Relaxed point defects in MgZn5O6 (P31m)

Each is one defect in a periodic cell, named by the atoms that it adds and removes. Nearby atoms may have rearranged, and its site needn't be the most stable one. Unless it was free, the lattice is the bulk crystal's, which may come from another functional.

O in place of one Zn atom (Mg6O37Zn29, charge -4), loosely relaxed in r2SCAN:
72
Lattice="8.4181 4.8602 0 0 9.7203 0 0 0 10.3906" pbc="T T T"
Zn 8.416 8.142 0.043
Mg 5.587 9.768 0.023
Zn 8.404 11.396 0.015
Zn 5.573 3.312 0.091
Mg 2.811 5.161 0.183
Zn 5.399 6.627 0.154
O 3.435 6.956 0.976
O 2.844 1.712 1.888
O 8.278 4.869 1.878
O 0.033 6.474 1.989
O 8.398 8.131 2.015
O 5.585 9.686 1.978
O 5.617 12.939 2.056
O 2.748 4.795 2.175
O 5.7 6.502 2.155
Zn 4.421 8.066 2.535
Zn 1.852 3.142 2.623
Zn 4.665 4.894 2.591
Zn 7.574 6.445 2.634
Zn 2.001 6.683 2.561
Zn 7.461 9.738 2.598
Zn 4.588 11.293 2.586
Zn 7.56 13.007 2.589
O 2.602 8.445 2.998
O 1.846 3.24 4.622
O 4.683 4.849 4.598
O 7.527 6.486 4.636
O 7.459 9.72 4.578
O 4.676 11.358 4.584
O 7.479 12.999 4.594
O 1.816 6.399 4.706
O 4.775 8.113 4.703
Zn 2.756 8.196 4.931
Mg 2.812 4.843 5.129
Zn 5.629 6.478 5.149
Zn 5.615 3.247 5.191
Zn 8.414 8.118 5.237
Mg 5.607 9.75 5.161
Zn 8.392 11.352 5.151
Zn 2.832 1.688 5.258
Mg 8.367 4.874 5.287
O 1.813 9.843 5.386
O 2.82 4.845 7.098
O 5.63 9.817 7.112
O 8.305 11.362 7.136
O 5.582 3.269 7.173
O 5.613 6.458 7.15
O 2.821 8.058 7.15
O 8.403 8.138 7.237
O 2.843 1.775 7.307
O 8.25 4.885 7.276
Zn 1.848 9.753 7.512
Zn 1.82 6.472 7.59
Zn 4.689 8.133 7.611
Zn 4.645 4.89 7.832
Zn 1.866 3.342 7.92
Zn 7.415 6.531 7.9
Zn 7.449 9.752 7.857
Zn 4.687 11.372 7.862
Zn 7.426 12.956 7.862
O 1.683 6.447 9.521
O 4.793 8.266 9.542
O 1.832 9.776 9.618
O 4.647 4.885 9.789
O 7.443 9.765 9.822
O 4.694 11.391 9.82
O 7.437 13.009 9.817
O 1.882 3.413 9.877
O 7.412 6.55 9.852
Zn 2.786 8.142 10.052
Zn 2.751 1.657 10.381
Mg 8.417 4.918 10.38

O in place of one Zn atom (Mg6O37Zn29, charge +1, atomic moments summing to 0.9 μB), loosely relaxed in r2SCAN:
72
Lattice="8.4181 4.8602 0 0 9.7203 0 0 0 10.3906" pbc="T T T"
O 8.185 7.745 0.045
Mg 0.061 9.695 0.049
Mg 5.611 9.722 0.017
Zn 5.44 6.512 0.062
O 2.787 4.839 1.957
O 0.001 6.471 1.962
O 5.597 6.458 1.997
O 2.804 8.081 1.975
O 5.602 9.697 1.973
O 2.802 11.301 1.967
O 5.6 12.942 1.974
O 8.402 14.565 1.989
O 8.371 8.019 2.095
Zn 1.885 3.203 2.55
Zn 4.654 4.822 2.61
Zn 1.863 6.461 2.608
Zn 4.664 8.093 2.627
Zn 1.864 9.691 2.617
Zn 7.466 9.734 2.56
Zn 4.667 11.318 2.608
Zn 7.462 12.929 2.611
Zn 7.426 6.385 2.696
O 1.878 3.234 4.531
O 7.481 9.715 4.534
O 4.668 4.854 4.583
O 1.883 6.463 4.576
O 4.69 8.102 4.595
O 1.855 9.71 4.587
O 4.689 11.328 4.576
O 7.494 12.959 4.586
O 7.476 6.445 4.655
Zn 0.015 3.251 5.143
Mg 2.803 4.844 5.174
Zn 0.01 6.467 5.178
Zn 5.574 6.472 5.224
Zn 2.809 8.092 5.186
Mg 0.012 9.685 5.229
Mg 5.623 9.72 5.181
Zn 2.814 11.329 5.172
Zn 5.617 12.954 5.187
O 0.016 3.261 7.137
O 2.806 4.857 7.14
O 5.631 9.716 7.145
O 2.814 11.335 7.149
O 0.001 0.013 7.219
O 0.007 6.484 7.159
O 5.617 6.484 7.234
O 2.808 8.097 7.169
O 5.615 12.96 7.174
Zn 7.5 6.517 7.602
Zn 1.874 3.234 7.776
Zn 4.66 4.835 7.795
Zn 1.875 6.472 7.785
Zn 4.667 8.13 7.793
Zn 1.904 9.72 7.799
Zn 7.501 9.718 7.798
Zn 4.684 11.329 7.79
Zn 7.474 12.938 7.805
O 2.03 3.216 9.697
O 7.425 9.857 9.72
O 4.674 4.879 9.781
O 1.888 6.485 9.764
O 4.679 8.133 9.772
O 1.868 9.726 9.773
O 4.7 11.329 9.769
O 7.49 13.023 9.783
O 7.556 6.659 9.955
Mg 2.781 4.866 10.387
Zn 0.022 6.509 10.372
Zn 2.798 8.106 10.388
Zn 2.828 11.326 10.38
Zn 5.608 12.957 10.384

O in place of one Zn atom (Mg6O37Zn29, charge -1, atomic moments summing to 0.9 μB), loosely relaxed in r2SCAN:
72
Lattice="8.4181 4.8602 0 0 9.7203 0 0 0 10.3906" pbc="T T T"
Zn 5.444 6.501 0.023
Zn 2.802 8.116 0.017
Mg 0.059 0.066 0.05
O 8.24 7.056 0.079
O 5.618 3.248 1.979
O 2.832 4.876 1.957
O 0.026 6.52 1.973
O 5.635 6.476 1.971
O 2.836 8.102 2
O 0.018 9.704 2.009
O 5.617 9.724 1.964
O 2.829 11.328 1.975
O 0.037 3.27 2.517
Zn 1.933 3.241 2.596
Zn 4.687 4.857 2.613
Zn 1.881 6.477 2.604
Zn 7.519 6.489 2.582
Zn 4.713 8.107 2.612
Zn 1.895 9.725 2.615
Zn 7.493 9.766 2.565
Zn 4.694 11.34 2.6
Zn 7.482 12.959 2.616
O 1.967 3.265 4.609
O 4.668 4.869 4.587
O 7.46 6.434 4.623
O 1.893 6.487 4.58
O 4.692 8.127 4.585
O 1.874 9.732 4.589
O 7.447 9.815 4.588
O 4.694 11.346 4.577
O 7.486 12.991 4.589
Zn 0.017 3.281 4.943
Zn 2.826 1.634 5.21
Zn 5.618 3.247 5.207
Mg 2.817 4.883 5.221
Zn 0.011 6.509 5.202
Zn 5.603 6.488 5.189
Zn 2.816 8.113 5.189
Mg 0.014 9.72 5.192
Mg 5.62 9.743 5.203
O 0 3.293 7.021
O 0.007 0.021 7.161
O 2.813 1.623 7.179
O 5.619 3.249 7.193
O 2.8 4.882 7.173
O 0.016 6.535 7.169
O 5.585 6.486 7.188
O 2.806 8.11 7.17
O 5.6 9.729 7.152
Zn 7.503 6.558 7.572
Zn 1.808 3.247 7.79
Zn 4.655 4.849 7.813
Zn 1.866 6.492 7.814
Zn 4.673 8.132 7.8
Zn 1.879 9.733 7.801
Zn 7.512 9.722 7.818
Zn 4.681 11.337 7.831
Zn 7.49 12.98 7.846
O 7.303 6.343 9.614
O 1.97 3.22 9.696
O 7.396 9.93 9.692
O 4.624 4.862 9.788
O 1.896 6.501 9.787
O 4.67 8.15 9.779
O 1.878 9.711 9.77
O 4.68 11.346 9.799
O 7.507 13.07 9.812
Zn 2.787 1.64 10.37
Mg 2.73 4.836 10.384
Mg 5.653 9.741 10.383
Zn 8.412 11.361 10.363
Zn 5.625 12.966 10.373

O in place of one Zn atom (Mg6O37Zn29, charge -3, atomic moments summing to 0.9 μB), relaxed in r2SCAN:
72
Lattice="8.4181 4.8602 0 0 9.7203 0 0 0 10.3906" pbc="T T T"
Zn 0.005 3.299 0.035
Mg 5.579 9.775 0.021
Zn 5.568 3.321 0.06
Zn 5.5 6.619 0.133
Mg 2.786 5.143 0.201
O 3.296 7.118 1.192
O 2.842 1.687 1.888
O 8.289 4.863 1.884
O 0.006 6.478 1.979
O 8.397 8.132 2.007
O 5.578 9.694 1.98
O 5.608 12.949 2.027
O 5.689 6.496 2.102
O 2.754 4.785 2.162
Zn 1.853 3.128 2.614
Zn 4.668 4.888 2.597
Zn 7.57 6.445 2.618
Zn 1.918 6.611 2.611
Zn 4.495 8.088 2.576
Zn 7.455 9.733 2.602
Zn 4.595 11.317 2.586
Zn 7.531 13.011 2.582
O 2.586 8.442 3.001
O 1.851 3.236 4.613
O 4.68 4.852 4.597
O 7.52 6.486 4.619
O 7.458 9.718 4.584
O 4.691 11.349 4.584
O 7.478 12.984 4.586
O 1.823 6.397 4.67
O 4.767 8.097 4.65
Zn 2.791 8.132 5.017
Zn 2.833 1.671 5.218
Zn 5.615 3.247 5.197
Zn 0 3.253 5.229
Mg 2.812 4.832 5.151
Mg 8.387 4.868 5.227
Zn 5.636 6.465 5.17
Mg 5.606 9.735 5.173
O 1.85 9.788 5.242
Zn 8.388 11.347 5.166
O 2.825 4.853 7.118
O 2.828 8.056 7.138
O 5.613 9.788 7.129
O 8.33 11.363 7.149
O 5.579 3.282 7.184
O 8.287 4.889 7.215
O 5.617 6.466 7.168
O 8.406 8.138 7.227
O 2.827 1.75 7.256
Zn 1.85 9.751 7.51
Zn 1.832 6.467 7.645
Zn 4.686 8.12 7.681
Zn 7.449 9.75 7.839
Zn 4.672 11.374 7.832
Zn 7.439 12.978 7.83
Zn 1.868 3.322 7.896
Zn 4.647 4.897 7.865
Zn 7.447 6.519 7.876
O 1.724 6.486 9.579
O 4.748 8.223 9.623
O 1.833 9.794 9.602
O 4.627 4.944 9.836
O 7.443 6.553 9.832
O 7.435 9.771 9.808
O 4.689 11.396 9.792
O 7.436 13.028 9.789
O 1.889 3.42 9.857
Zn 2.757 8.181 10.112
Mg 0.009 0.061 10.384
Zn 2.757 1.673 10.376
Zn 8.386 11.409 10.387

Mg in place of one O atom (Mg7O35Zn30, charge +2), relaxed in r2SCAN:
72
Lattice="8.4181 4.8602 0 0 9.7203 0 0 0 10.3906" pbc="T T T"
Zn 0.084 3.258 0.019
Mg 2.841 4.859 0.029
Zn 0.085 6.463 0.02
Zn 5.669 6.478 0.001
Zn 5.671 12.963 0.003
Mg 0.127 9.719 0.206
O 2.857 8.102 1.896
O 5.699 9.715 1.874
O 2.858 11.331 1.894
O 0.052 3.225 2.01
O 2.85 4.855 2.014
O 0.054 6.486 2.011
O 5.65 6.467 2.002
O 5.651 12.966 2.004
O 0.142 9.715 2.302
Zn 4.727 8.134 2.481
Zn 4.728 11.296 2.477
Zn 1.93 3.207 2.601
Zn 4.713 4.857 2.622
Zn 1.932 6.502 2.604
Zn 7.483 6.536 2.627
Zn 7.537 9.716 2.599
Zn 7.485 12.894 2.624
Zn 2.163 9.716 2.716
O 4.617 8.242 4.473
Mg 0.299 9.721 4.534
O 4.613 11.197 4.472
O 1.916 3.161 4.585
O 1.922 6.55 4.588
O 7.534 9.719 4.585
O 4.777 4.859 4.665
O 7.432 6.361 4.679
O 7.434 13.073 4.675
Zn 5.446 12.747 5.049
Zn 5.444 6.692 5.057
Zn 2.723 8.322 5.091
Zn 2.721 11.112 5.09
Zn 0.029 3.202 5.207
Mg 2.817 4.853 5.163
Zn 0.034 6.515 5.204
Mg 5.672 9.719 5.175
Mg 6.708 4.857 6.078
O 5.74 3.346 7.081
O 2.83 4.855 7.122
O 8.394 4.858 7.075
O 5.741 6.368 7.085
O 2.865 8.121 7.077
O 5.674 9.717 7.133
O 2.866 11.314 7.078
O 0.049 3.229 7.177
O 0.051 6.484 7.175
Zn 4.738 8.068 7.728
Zn 1.877 9.716 7.748
Zn 4.738 11.363 7.727
Zn 1.936 3.212 7.759
Zn 1.939 6.497 7.759
Zn 7.547 9.717 7.793
Zn 4.606 4.855 7.88
Zn 7.636 6.53 7.961
Zn 7.634 12.9 7.958
O 1.938 3.253 9.744
O 1.94 6.466 9.744
O 4.765 8.084 9.702
O 1.892 9.721 9.732
O 4.767 11.358 9.701
O 4.71 4.859 9.81
O 7.562 9.722 9.766
O 7.58 6.432 9.897
O 7.581 13.007 9.894
Zn 2.877 8.103 10.293
Mg 5.685 9.719 10.296
Zn 2.877 11.338 10.292

Mg in place of one O atom (Mg7O35Zn30, charge +4), loosely relaxed in r2SCAN:
72
Lattice="8.4181 4.8602 0 0 9.7203 0 0 0 10.3906" pbc="T T T"
Mg 0.009 0.03 0.014
Mg 2.78 4.844 0.011
Zn 2.821 8.091 0.036
Zn 5.649 12.968 0.032
Mg 6.639 8.071 0.827
O 5.772 6.623 1.929
O 5.766 9.591 1.87
O 0.043 0.025 1.984
O 2.866 4.876 1.973
O 0.042 6.446 1.979
O 2.84 8.093 2.003
O 2.87 11.303 1.974
O 5.663 12.963 2.009
Zn 4.752 4.914 2.557
Zn 1.903 6.489 2.635
Zn 1.906 9.693 2.643
Zn 4.747 11.303 2.573
Zn 7.56 12.955 2.601
Zn 2.333 3.226 2.746
Zn 4.602 8.102 2.756
Zn 7.338 6.058 2.928
Zn 7.326 10.134 2.909
O 4.723 4.9 4.518
O 4.749 11.301 4.53
O 1.904 3.254 4.602
O 1.893 6.493 4.587
O 1.882 9.707 4.596
O 7.553 12.973 4.565
O 4.714 8.122 4.673
O 7.484 9.721 4.736
O 7.518 6.461 4.756
Zn 5.662 12.972 5.112
Mg 2.855 4.91 5.162
Zn 2.865 11.288 5.159
Zn 0.061 3.246 5.276
Zn 0.074 6.537 5.29
Zn 5.578 6.486 5.305
Zn 2.812 8.101 5.257
Mg 0.073 9.668 5.313
Mg 5.594 9.725 5.346
O 2.825 4.907 7.102
O 2.823 11.291 7.116
O 5.67 12.967 7.088
O 2.832 8.103 7.234
O 0.02 3.245 7.345
O 0.032 6.495 7.254
O 5.585 6.48 7.287
O 0.028 9.705 7.271
O 5.594 9.742 7.317
Zn 2.063 3.241 7.652
Zn 4.664 4.78 7.724
Zn 7.448 6.406 7.708
Zn 4.661 11.438 7.744
Zn 1.912 6.484 7.848
Zn 7.458 9.809 7.768
Zn 4.659 8.109 7.877
Zn 1.91 9.714 7.862
Zn 7.477 12.953 7.863
Zn 0.164 3.228 9.484
O 1.991 3.246 9.684
O 4.589 4.727 9.711
O 4.605 11.49 9.714
O 1.895 6.467 9.818
O 1.88 9.71 9.83
O 7.507 12.965 9.837
O 4.815 8.116 9.924
O 7.43 9.592 9.947
O 7.427 6.593 9.96
Zn 5.454 6.281 10.114
Mg 5.494 9.935 10.19
Zn 2.777 1.618 10.381
Zn 0.022 6.46 10.381

Mg in place of one O atom (Mg7O35Zn30, charge +3, atomic moments summing to 0.5 μB), loosely relaxed in r2SCAN:
72
Lattice="8.4181 4.8602 0 0 9.7203 0 0 0 10.3906" pbc="T T T"
Mg 0.002 0.029 0.034
Zn 2.788 1.618 0.026
Mg 2.792 4.845 0.027
Zn 0.012 6.457 0.026
Zn 2.808 8.095 0.019
Zn 5.643 12.968 0.03
Mg 6.787 8.077 0.932
O 5.766 6.6 1.921
O 5.758 9.604 1.873
O 0.031 0.017 2
O 2.848 4.852 1.99
O 0.03 6.459 2.005
O 2.836 8.095 1.99
O 2.852 11.325 2.001
O 5.653 12.961 2.002
Zn 4.749 4.901 2.57
Zn 1.903 6.485 2.623
Zn 1.901 9.697 2.635
Zn 4.743 11.312 2.587
Zn 7.531 12.959 2.621
Zn 2.047 3.227 2.678
Zn 4.619 8.102 2.716
Zn 7.503 6.284 2.865
Zn 7.479 9.917 2.851
O 4.72 4.894 4.533
O 4.74 11.306 4.544
O 1.888 3.252 4.608
O 1.893 6.49 4.582
O 4.707 8.118 4.645
O 1.874 9.7 4.595
O 7.538 12.971 4.587
O 7.488 9.72 4.745
O 7.523 6.461 4.761
Mg 2.851 4.896 5.143
Zn 2.852 11.301 5.127
Zn 5.649 12.97 5.132
Zn 2.814 8.098 5.247
Zn 0.05 3.243 5.293
Zn 0.061 6.527 5.268
Zn 5.595 6.486 5.273
Mg 0.056 9.673 5.303
Mg 5.599 9.722 5.307
O 2.83 4.91 7.093
O 2.829 11.287 7.1
O 5.658 12.972 7.115
O 0.027 6.492 7.245
O 2.824 8.102 7.228
O 5.593 6.489 7.261
O 0.024 9.707 7.266
O 5.592 9.737 7.28
O 0.029 3.24 7.363
Zn 2.071 3.238 7.643
Zn 4.668 4.811 7.737
Zn 7.443 6.403 7.763
Zn 1.905 6.479 7.84
Zn 7.45 9.802 7.765
Zn 4.663 11.422 7.752
Zn 4.66 8.107 7.863
Zn 1.907 9.719 7.854
Zn 7.479 12.953 7.862
Zn 0.19 3.24 9.507
O 2.023 3.244 9.67
O 4.606 4.757 9.722
O 4.617 11.464 9.724
O 1.884 6.457 9.816
O 1.869 9.725 9.827
O 7.508 12.963 9.838
O 7.436 6.589 9.931
O 4.783 8.119 9.897
O 7.428 9.597 9.922
Zn 5.457 6.316 10.2
Mg 5.495 9.905 10.236

Zn in place of one O atom (Mg6O35Zn31, charge +2), loosely relaxed in r2SCAN:
72
Lattice="8.4181 4.8602 0 0 9.7203 0 0 0 10.3906" pbc="T T T"
Zn 5.609 3.247 0.016
Mg 2.836 4.867 0.021
Mg 8.403 4.87 0.039
Zn 0.004 6.47 0.033
Zn 5.578 6.502 0.016
Mg 5.575 9.726 0.021
Zn 2.832 11.312 0.015
Zn 7.869 8.185 1.183
O 2.726 1.644 1.992
O 5.573 3.239 1.993
O 2.732 4.83 1.99
O 8.376 4.866 2.006
O 5.616 6.494 2.011
O 2.789 8.099 1.97
O 5.614 9.714 1.996
O 8.377 11.349 2.017
Zn 1.746 3.236 2.597
Zn 4.627 4.851 2.598
Zn 1.85 6.501 2.608
Zn 4.63 8.104 2.645
Zn 1.846 9.696 2.609
Zn 4.608 11.359 2.606
Zn 7.43 12.976 2.637
Zn 7.418 6.356 2.779
Zn 7.354 9.951 2.847
O 1.808 3.255 4.577
O 4.654 4.86 4.564
O 1.836 6.486 4.573
O 4.649 8.113 4.61
O 1.818 9.704 4.575
O 4.668 11.327 4.572
O 7.459 12.964 4.608
O 7.463 6.464 4.703
O 7.43 9.732 4.744
Mg 2.788 4.885 5.122
Zn 2.78 11.318 5.104
Zn 5.579 3.241 5.2
Zn 5.536 6.479 5.223
Zn 2.77 8.1 5.209
Mg 8.409 14.544 5.247
Zn 0.008 6.529 5.257
Zn 8.39 8.099 5.256
Mg 5.53 9.719 5.27
O 2.84 4.927 7.082
O 2.839 11.26 7.091
O 5.596 3.239 7.189
O 5.569 6.499 7.206
O 2.771 8.095 7.188
O 5.575 9.697 7.234
O 8.404 11.338 7.242
O 8.404 14.553 7.211
O 0.033 3.235 7.315
Zn 2.135 3.235 7.583
Zn 7.397 6.378 7.731
Zn 4.672 4.857 7.82
Zn 1.871 6.477 7.822
Zn 4.608 8.088 7.85
Zn 1.864 9.711 7.821
Zn 7.406 9.788 7.755
Zn 4.667 11.346 7.825
Zn 7.449 12.95 7.86
Zn 0.252 3.195 9.332
O 2.096 3.246 9.621
O 4.695 4.884 9.795
O 1.86 6.443 9.797
O 4.658 8.118 9.82
O 1.834 9.739 9.794
O 4.706 11.332 9.793
O 7.494 12.955 9.831
O 7.517 6.565 9.855
O 7.516 9.565 9.944
Zn 2.766 8.1 10.381

Zn in place of one O atom (Mg6O35Zn31, charge +4), relaxed in r2SCAN:
72
Lattice="8.4181 4.8602 0 0 9.7203 0 0 0 10.3906" pbc="T T T"
Mg 2.82 4.883 0.025
Zn 5.637 6.468 0.019
Zn 2.792 8.11 0.009
Mg 5.599 9.699 0.023
Zn 0.831 1.445 0.914
O 2.592 1.558 1.935
O 0.049 3.035 1.94
O 2.798 4.845 1.982
O 5.622 6.44 2.001
O 2.766 8.088 1.991
O 5.587 9.679 1.986
O 8.408 11.276 1.978
O 5.558 12.917 1.978
Zn 4.652 4.838 2.631
Zn 1.865 6.447 2.629
Zn 4.644 8.046 2.609
Zn 7.475 9.641 2.56
Zn 4.608 11.292 2.558
Zn 1.916 3.321 2.743
Zn 7.253 12.565 2.766
Zn 7.221 6.767 2.927
Zn 2.249 9.632 2.921
O 7.466 9.658 4.519
O 4.628 11.295 4.517
O 4.651 4.859 4.584
O 1.881 6.46 4.583
O 4.656 8.068 4.574
O 7.475 12.951 4.612
O 1.875 3.251 4.664
O 1.836 9.707 4.748
O 7.488 6.444 4.755
Mg 5.591 9.688 5.149
Zn 5.535 3.22 5.154
Zn 0.02 6.406 5.154
Zn 2.817 1.654 5.282
Zn 0.023 3.27 5.285
Mg 2.812 4.874 5.258
Zn 5.531 6.452 5.285
Zn 2.82 8.018 5.288
Mg 8.387 14.523 5.357
O 5.541 3.243 7.113
O 0.037 6.42 7.113
O 5.59 9.682 7.111
O 2.815 4.875 7.216
O 2.816 1.652 7.26
O 0.024 3.266 7.263
O 5.598 6.469 7.254
O 2.807 8.082 7.256
O 8.401 14.543 7.404
Zn 7.441 6.571 7.7
Zn 1.983 9.728 7.727
Zn 7.428 9.748 7.75
Zn 4.728 11.306 7.749
Zn 7.346 12.725 7.669
Zn 1.901 3.289 7.834
Zn 4.663 4.838 7.854
Zn 1.859 6.458 7.852
Zn 4.681 8.1 7.861
Mg 8.337 14.435 9.418
O 7.405 9.811 9.734
O 4.793 11.319 9.733
O 7.414 12.841 9.67
O 4.687 4.867 9.821
O 1.871 6.49 9.819
O 4.678 8.09 9.835
O 1.86 3.223 9.86
O 1.771 9.822 9.94
O 7.632 6.438 9.956
Zn 8.363 8.3 10.179
Zn 3.004 11.394 10.173
Zn 5.625 3.263 10.388
Zn 0.013 6.503 10.388

Zn in place of one O atom (Mg6O35Zn31, charge +3, atomic moments summing to 0.6 μB), relaxed in r2SCAN:
72
Lattice="8.4181 4.8602 0 0 9.7203 0 0 0 10.3906" pbc="T T T"
Mg 2.835 4.91 0.002
Zn 5.647 6.48 0.03
Zn 2.794 8.127 0.027
Mg 5.602 9.705 0.02
Zn 0.657 1.15 1.133
O 2.644 1.572 1.934
O 0.036 3.079 1.936
O 2.806 4.859 1.962
O 5.623 6.46 2.012
O 2.786 8.096 2.009
O 5.597 9.695 1.982
O 8.409 11.302 1.984
O 5.581 12.933 1.983
Zn 4.658 4.849 2.619
Zn 1.87 6.458 2.618
Zn 4.663 8.074 2.623
Zn 7.475 9.653 2.57
Zn 4.62 11.3 2.568
Zn 1.91 3.308 2.682
Zn 7.336 12.709 2.718
Zn 7.303 6.606 2.878
Zn 2.062 9.624 2.866
O 7.464 9.677 4.531
O 4.647 11.303 4.529
O 1.88 3.258 4.619
O 4.66 4.867 4.578
O 1.884 6.47 4.577
O 4.669 8.084 4.59
O 7.486 12.968 4.615
O 1.835 9.712 4.744
O 7.494 6.445 4.753
Zn 5.551 3.226 5.145
Zn 0.018 6.422 5.145
Zn 2.819 1.656 5.245
Zn 0.024 3.272 5.247
Mg 2.814 4.875 5.231
Mg 5.6 9.703 5.176
Zn 5.553 6.465 5.268
Zn 2.822 8.044 5.262
Mg 8.395 14.537 5.374
O 5.532 3.233 7.113
O 0.035 6.408 7.112
O 5.6 9.7 7.145
O 2.806 1.65 7.221
O 0.026 3.257 7.224
O 2.823 4.889 7.187
O 5.61 6.48 7.243
O 2.811 8.095 7.237
O 8.392 14.532 7.414
Zn 7.343 12.718 7.66
Zn 1.903 3.294 7.806
Zn 4.671 4.849 7.834
Zn 1.866 6.47 7.832
Zn 7.447 6.583 7.765
Zn 1.984 9.737 7.765
Zn 7.451 9.722 7.79
Zn 4.693 11.312 7.791
Zn 4.68 8.103 7.859
Mg 8.325 14.409 9.431
O 7.394 12.807 9.661
O 1.895 3.283 9.798
O 4.705 4.875 9.805
O 1.87 6.511 9.803
O 4.676 8.092 9.833
O 7.435 9.744 9.767
O 4.717 11.311 9.767
O 7.612 6.426 9.918
O 1.769 9.799 9.908
Zn 2.905 1.694 10.271
Zn 0.014 3.369 10.272
Zn 5.601 3.243 10.388
Zn 0.009 6.472 10.389

One Mg vacancy (Mg11O72Zn60, charge -2), relaxed in r2SCAN:
143
Lattice="11.2241 0 -5.1953 -5.612 9.7203 -5.1953 5.612 9.7203 5.1953" pbc="T T T"
Zn 7.49 6.468 -7.774
Zn 4.659 8.069 -7.818
Zn 1.857 9.72 -7.775
O 5.613 9.721 -7.76
Zn 7.52 9.72 -7.818
Zn 4.659 11.372 -7.819
Zn 7.491 12.972 -7.775
O 10.205 1.765 -5.842
O 7.455 3.247 -5.793
O 4.651 4.832 -5.806
O 10.297 4.888 -5.793
O 1.86 6.444 -5.806
O 7.502 6.447 -5.792
O 4.631 8.02 -5.772
O -0.915 8.08 -5.793
O 10.325 8.109 -5.806
O -3.573 9.72 -5.845
O 1.833 9.72 -5.792
O 7.576 9.72 -5.773
O 10.325 11.332 -5.806
O -0.914 11.361 -5.793
O 4.631 11.421 -5.773
O 1.86 12.996 -5.806
O 7.502 12.994 -5.792
O 4.652 14.608 -5.806
O 10.297 14.553 -5.793
O 7.455 16.194 -5.793
O 10.207 17.679 -5.841
Mg 5.613 9.72 -5.51
Mg 8.437 4.828 -5.197
Zn 5.617 6.452 -5.205
Zn 2.78 8.09 -5.205
Zn 8.44 8.082 -5.205
Mg -0.036 9.72 -5.197
Zn 2.78 11.351 -5.206
Zn 8.44 11.358 -5.204
Zn 5.617 12.988 -5.205
Mg 8.437 14.613 -5.197
O 5.612 9.719 -3.403
O 8.389 1.621 -3.203
O 5.591 3.232 -3.209
O 11.238 3.266 -3.203
O 8.425 4.849 -3.228
O 2.801 4.85 -3.233
O 0.005 6.459 -3.209
O 5.619 6.459 -3.215
O 11.241 6.495 -3.209
O -2.79 8.076 -3.203
O 2.786 8.095 -3.215
O 8.432 8.084 -3.215
O -0.012 9.72 -3.227
O 11.234 9.72 -3.233
O 2.786 11.344 -3.215
O -2.79 11.364 -3.204
O 8.433 11.356 -3.215
O 11.24 12.946 -3.209
O 0.005 12.982 -3.209
O 5.619 12.98 -3.215
O 2.801 14.589 -3.233
O 8.425 14.591 -3.228
O 5.592 16.207 -3.209
O 11.238 16.175 -3.203
O 8.389 17.819 -3.203
Zn 4.694 8.128 -2.687
Zn 7.45 9.719 -2.688
Zn 4.694 11.311 -2.688
Zn 4.638 1.614 -2.569
Zn 1.861 3.22 -2.59
Zn 7.464 3.24 -2.589
Zn -0.92 4.824 -2.569
Zn 4.664 4.857 -2.588
Zn 10.298 4.877 -2.589
Zn 1.876 6.467 -2.588
Zn 7.488 6.47 -2.599
Zn 13.118 6.511 -2.57
Zn -0.925 8.084 -2.589
Zn 10.298 8.11 -2.588
Zn 1.861 9.72 -2.6
Zn 13.115 9.719 -2.59
Zn 10.298 11.33 -2.588
Zn -0.924 11.356 -2.589
Zn 13.118 12.929 -2.569
Zn 1.876 12.972 -2.588
Zn 7.489 12.969 -2.6
Zn -0.92 14.616 -2.569
Zn 4.664 14.583 -2.588
Zn 10.298 14.564 -2.589
Zn 1.86 16.217 -2.589
Zn 7.464 16.199 -2.589
Zn 4.638 17.825 -2.569
O 4.691 8.125 -0.691
O 7.454 9.719 -0.692
O 4.69 11.316 -0.692
O 1.895 3.281 -0.613
O 4.66 4.884 -0.61
O 1.9 6.477 -0.61
O 7.485 6.476 -0.624
O 10.277 8.127 -0.611
O 1.867 9.72 -0.624
O 13.047 9.72 -0.612
O 10.276 11.313 -0.611
O 1.9 12.963 -0.611
O 7.485 12.964 -0.624
O 4.66 14.556 -0.611
O 1.894 16.159 -0.612
Zn 2.772 1.617 -0.003
Zn 0.015 3.209 -0.003
Zn 5.603 3.263 -0.002
Mg 2.813 4.872 0.024
Mg 8.411 4.873 0
Zn 0.025 6.484 -0.002
Zn 5.605 6.512 -0.022
Zn 11.209 6.5 -0.002
Zn 2.838 8.11 -0.022
Zn 8.394 8.122 -0.023
Zn 14.05 8.128 -0.003
Mg 0.015 9.72 0
Mg 5.612 9.72 -0.044
Mg 11.21 9.72 0.025
Zn 2.837 11.33 -0.022
Zn 8.393 11.317 -0.023
Zn 14.049 11.312 -0.003
Zn 5.605 12.928 -0.023
Zn 11.208 12.94 -0.002
Zn 0.025 12.957 -0.002
Mg 2.813 14.568 0.025
Mg 8.41 14.567 0.001
Zn 0.015 16.232 -0.002
Zn 5.603 16.177 -0.002
Zn 2.772 17.823 -0.003
O 5.611 9.72 1.9
O 2.817 4.877 1.987
O 5.615 6.497 1.952
O 2.82 8.11 1.952
O 8.403 8.104 1.951
O 11.204 9.72 1.988
O 2.819 11.329 1.952
O 8.402 11.332 1.951
O 5.615 12.943 1.951
O 2.816 14.562 1.988
Zn 4.704 8.146 2.666
Zn 7.427 9.716 2.663
Zn 4.703 11.293 2.666
